Relaxed surfaces of Cu3Ni8Ga4Ge2Sn2 (R-3m)

Miller indices refer to the conventional cell with roughly a = 4.1 Å, c = 55.2 Å. A slab's termination, or an adsorbate's site, needn't be the most stable one. Unless it was free, the lattice is the bulk crystal's, which may come from another functional.

A (0001) slab (3 Cu, 4 Ga, 2 Ge, 8 Ni and 2 Sn atoms), relaxed in r2SCAN with the first 10 atoms held:
19
Lattice="4.0631 0 0 -2.0316 3.5188 0 0 0 30.5689" pbc="T T F"
Ge 0 0 5.97
Ni 0 2.346 6.552
Cu 2.032 1.173 7.26
Ni 0 0 8.352
Ga 0 2.346 8.979
Ni 2.032 1.173 9.754
Ga 0 0 10.743
Ga 2.032 1.173 12.142
Ni 0 0 13.13
Ga 0 2.346 13.842
Ni 2.032 1.173 14.595
Cu 0 0 15.568
Ni 0 2.346 16.265
Ge 2.032 1.173 17
Sn 0 2.346 18.788
Ni 2.032 1.173 19.612
Cu 0 0 20.502
Ni 0 2.346 21.313
Sn 2.032 1.173 22.241

A (0001) slab with H added as an adsorbate (9 Cu, 12 Ga, 6 Ge, 1 H, 24 Ni and 6 Sn atoms), relaxed in r2SCAN with the first 27 atoms held:
58
Lattice="0 7.0376 0 -6.0947 3.5188 0 0 0 30.5689" pbc="T T F"
Sn -2.032 1.173 5.832
Sn -4.063 4.692 5.832
Sn 0 4.692 5.832
Ni -4.063 2.346 6.76
Ni 0 2.346 6.76
Ni -2.032 5.865 6.76
Cu 0 0 7.574
Cu -2.032 3.519 7.574
Cu -4.063 7.038 7.574
Ni -2.032 1.173 8.458
Ni -4.063 4.692 8.458
Ni 0 4.692 8.458
Sn -4.063 2.346 9.284
Sn 0 2.346 9.284
Sn -2.032 5.865 9.284
Ge -2.032 1.173 11.075
Ge -4.063 4.692 11.075
Ge 0 4.692 11.075
Ni -4.063 2.346 11.808
Ni 0 2.346 11.808
Ni -2.032 5.865 11.808
Cu 0 0 12.497
Cu -2.032 3.519 12.497
Cu -4.063 7.038 12.497
Ni -2.032 1.173 13.489
Ni -4.063 4.692 13.489
Ni 0 4.692 13.489
Ga -4.064 2.346 14.222
Ga 0 2.345 14.222
Ga -2.031 5.865 14.222
Ni -2.032 3.519 14.947
Ni -4.063 7.038 14.947
Ni 0 0 14.962
Ga -2.03 1.172 15.929
Ga -4.065 4.691 15.929
Ga 0 4.694 15.929
Ga -2.032 3.519 17.32
Ga -4.063 7.038 17.32
Ga 0 0 17.362
Ni -2.034 1.174 18.342
Ni -4.061 4.693 18.342
Ni 0 4.689 18.342
Ga -4.066 2.347 19.078
Ga 0 2.343 19.078
Ga -2.029 5.866 19.078
Ni -2.032 3.519 19.709
Ni -4.063 7.038 19.709
Ni 0 0 19.783
Cu -2.017 1.165 20.84
Cu -4.077 4.684 20.84
Cu 0 4.708 20.84
Ni -4.04 2.332 21.474
Ni 0 2.373 21.474
Ni -2.055 5.851 21.474
Ge -2.032 3.519 22.084
Ge -4.063 7.038 22.084
Ge 0 0 22.168
H 0 0 23.7

A (0001) slab with H added as an adsorbate (9 Cu, 12 Ga, 6 Ge, 1 H, 24 Ni and 6 Sn atoms), relaxed in r2SCAN with the first 27 atoms held:
58
Lattice="0 7.0376 0 -6.0947 3.5188 0 0 0 30.5689" pbc="T T F"
Sn -2.032 1.173 5.832
Sn -4.063 4.692 5.832
Sn 0 4.692 5.832
Ni -4.063 2.346 6.76
Ni 0 2.346 6.76
Ni -2.032 5.865 6.76
Cu 0 0 7.574
Cu -2.032 3.519 7.574
Cu -4.063 7.038 7.574
Ni -2.032 1.173 8.458
Ni -4.063 4.692 8.458
Ni 0 4.692 8.458
Sn -4.063 2.346 9.284
Sn 0 2.346 9.284
Sn -2.032 5.865 9.284
Ge -2.032 1.173 11.075
Ge -4.063 4.692 11.075
Ge 0 4.692 11.075
Ni -4.063 2.346 11.808
Ni 0 2.346 11.808
Ni -2.032 5.865 11.808
Cu 0 0 12.497
Cu -2.032 3.519 12.497
Cu -4.063 7.038 12.497
Ni -2.032 1.173 13.489
Ni -4.063 4.692 13.489
Ni 0 4.692 13.489
Ga -4.063 2.345 14.222
Ga -6.093 5.866 14.22
Ga -2.032 5.865 14.222
Ni -6.094 3.518 14.949
Ni -2.032 3.52 14.949
Ni -4.061 7.039 14.964
Ga -4.06 4.693 15.925
Ga -6.092 8.212 15.925
Ga -2.034 8.209 15.926
Ga -0.001 0.009 17.325
Ga -2.024 3.513 17.325
Ga -4.066 7.036 17.356
Ni -2.015 1.182 18.335
Ni -4.079 4.691 18.327
Ni -0.008 4.678 18.327
Ga -2.038 5.866 19.097
Ga -4.065 9.378 19.097
Ga -6.075 5.876 19.222
Ni -2.043 3.523 19.709
Ni -0.002 7.025 19.709
Ni -4.036 7.053 19.771
Cu -1.958 1.215 20.818
Cu -4.074 4.703 20.806
Cu -6.09 8.196 20.806
Ni -4.041 2.354 21.516
Ni -2.014 5.88 21.516
Ni -6.083 5.871 21.729
Ge -2.049 3.561 22.096
Ge -6.067 10.52 22.096
Ge -3.965 7.094 22.16
H -5.301 6.323 23.021

A (0001) slab with H added as an adsorbate (9 Cu, 12 Ga, 6 Ge, 1 H, 24 Ni and 6 Sn atoms), relaxed in r2SCAN with the first 30 atoms held:
58
Lattice="0 7.0376 0 -6.0947 3.5188 0 0 0 30.5689" pbc="T T F"
Ge 0 0 5.97
Ge -2.032 3.519 5.97
Ge -4.063 7.038 5.97
Ni -4.063 2.346 6.552
Ni 0 2.346 6.552
Ni -2.032 5.865 6.552
Cu -2.032 1.173 7.26
Cu -4.063 4.692 7.26
Cu 0 4.692 7.26
Ni 0 0 8.352
Ni -2.032 3.519 8.352
Ni -4.063 7.038 8.352
Ga -4.063 2.346 8.979
Ga 0 2.346 8.979
Ga -2.032 5.865 8.979
Ni -2.032 1.173 9.754
Ni -4.063 4.692 9.754
Ni 0 4.692 9.754
Ga 0 0 10.743
Ga -2.032 3.519 10.743
Ga -4.063 7.038 10.743
Ga -2.032 1.173 12.142
Ga -4.063 4.692 12.142
Ga 0 4.692 12.142
Ni 0 0 13.13
Ni -2.032 3.519 13.13
Ni -4.063 7.038 13.13
Ga -4.063 2.346 13.842
Ga 0 2.346 13.842
Ga -2.032 5.865 13.842
Ni -4.063 4.692 14.549
Ni -2.032 1.173 14.604
Ni 0 4.692 14.604
Cu -2.025 3.515 15.571
Cu -4.063 7.045 15.571
Cu -0.007 7.034 15.571
Ni -4.063 2.353 16.276
Ni -6.088 5.861 16.276
Ni -2.038 5.861 16.276
Ge -4.063 4.692 16.926
Ge -2.032 1.173 17.02
Ge 0 4.692 17.02
Sn -4.063 2.428 18.809
Sn -6.023 5.823 18.809
Sn -2.103 5.823 18.809
Ni -2.032 1.173 19.537
Ni 0 4.692 19.537
Ni -4.063 4.692 19.915
Cu -1.988 3.493 20.543
Cu -0.044 7.012 20.543
Cu -4.063 7.088 20.543
Ni -4.063 2.394 21.326
Ni -6.053 5.841 21.326
Ni -2.073 5.841 21.326
Sn -2.032 1.173 22.197
Sn 0 4.692 22.197
Sn -4.063 4.692 22.456
H -4.063 4.692 24.175

A (0001) slab with CH3 added as an adsorbate (1 C, 9 Cu, 12 Ga, 6 Ge, 3 H, 24 Ni and 6 Sn atoms), relaxed in r2SCAN with the first 27 atoms held:
61
Lattice="0 7.0376 0 -6.0947 3.5188 0 0 0 30.5689" pbc="T T F"
Sn -2.032 1.173 5.832
Sn -4.063 4.692 5.832
Sn 0 4.692 5.832
Ni -4.063 2.346 6.76
Ni 0 2.346 6.76
Ni -2.032 5.865 6.76
Cu 0 0 7.574
Cu -2.032 3.519 7.574
Cu -4.063 7.038 7.574
Ni -2.032 1.173 8.458
Ni -4.063 4.692 8.458
Ni 0 4.692 8.458
Sn -4.063 2.346 9.284
Sn 0 2.346 9.284
Sn -2.032 5.865 9.284
Ge -2.032 1.173 11.075
Ge -4.063 4.692 11.075
Ge 0 4.692 11.075
Ni -4.063 2.346 11.808
Ni 0 2.346 11.808
Ni -2.032 5.865 11.808
Cu 0 0 12.497
Cu -2.032 3.519 12.497
Cu -4.063 7.038 12.497
Ni -2.032 1.173 13.489
Ni -4.063 4.692 13.489
Ni 0 4.692 13.489
Ga -4.064 2.346 14.221
Ga 0 2.345 14.221
Ga -2.031 5.865 14.221
Ni -2.032 3.519 14.947
Ni -4.063 7.038 14.947
Ni 0 0 14.96
Ga -2.028 1.171 15.928
Ga -4.067 4.69 15.928
Ga 0 4.696 15.928
Ga -2.032 3.519 17.319
Ga -4.063 7.038 17.319
Ga 0 0 17.364
Ni -2.032 1.173 18.338
Ni -4.063 4.692 18.338
Ni 0 4.691 18.338
Ga -4.067 2.348 19.078
Ga 0 2.341 19.078
Ga -2.028 5.867 19.078
Ni -2.032 3.519 19.702
Ni -4.063 7.038 19.702
Ni 0 0 19.801
Cu -2.019 1.165 20.834
Cu -4.076 4.684 20.834
Cu 0 4.707 20.834
Ni -4.039 2.332 21.469
Ni 0 2.374 21.469
Ni -2.056 5.851 21.469
Ge -2.032 3.519 22.082
Ge -4.063 7.038 22.082
Ge 0 0 22.187
C 0 0 24.156
H -0.893 0.515 24.505
H -5.202 4.034 24.505
H 0 6.007 24.505

A (0001) slab with CH3 added as an adsorbate (1 C, 9 Cu, 12 Ga, 6 Ge, 3 H, 24 Ni and 6 Sn atoms), relaxed in r2SCAN with the first 30 atoms held:
61
Lattice="0 7.0376 0 -6.0947 3.5188 0 0 0 30.5689" pbc="T T F"
Ge 0 0 5.97
Ge -2.032 3.519 5.97
Ge -4.063 7.038 5.97
Ni -4.063 2.346 6.552
Ni 0 2.346 6.552
Ni -2.032 5.865 6.552
Cu -2.032 1.173 7.26
Cu -4.063 4.692 7.26
Cu 0 4.692 7.26
Ni 0 0 8.352
Ni -2.032 3.519 8.352
Ni -4.063 7.038 8.352
Ga -4.063 2.346 8.979
Ga 0 2.346 8.979
Ga -2.032 5.865 8.979
Ni -2.032 1.173 9.754
Ni -4.063 4.692 9.754
Ni 0 4.692 9.754
Ga 0 0 10.743
Ga -2.032 3.519 10.743
Ga -4.063 7.038 10.743
Ga -2.032 1.173 12.142
Ga -4.063 4.692 12.142
Ga 0 4.692 12.142
Ni 0 0 13.13
Ni -2.032 3.519 13.13
Ni -4.063 7.038 13.13
Ga -4.063 2.346 13.842
Ga 0 2.346 13.842
Ga -2.032 5.865 13.842
Ni -2.031 1.173 14.602
Ni -4.063 4.692 14.551
Ni -6.094 8.211 14.602
Cu -2.023 3.515 15.57
Cu -4.062 7.046 15.57
Cu -0.005 7.034 15.57
Ni -4.061 2.354 16.273
Ni -6.086 5.861 16.273
Ni -2.037 5.861 16.273
Ge -4.061 4.692 16.931
Ge -2.03 1.173 17.017
Ge -6.093 8.211 17.017
Sn -4.06 2.423 18.805
Sn -6.025 5.828 18.805
Sn -2.095 5.827 18.805
Ni -2.028 1.174 19.543
Ni -6.091 8.212 19.543
Ni -4.06 4.693 19.896
Cu -1.988 3.497 20.54
Cu -0.036 7.016 20.54
Cu -4.06 7.085 20.539
Ni -4.059 2.39 21.319
Ni -6.054 5.845 21.319
Ni -2.065 5.844 21.321
Sn -2.028 1.175 22.199
Sn -6.09 8.212 22.199
Sn -4.06 4.693 22.444
C -4.069 4.688 24.609
H -4.964 4.172 24.949
H -3.178 4.169 24.958
H -4.069 5.718 24.959
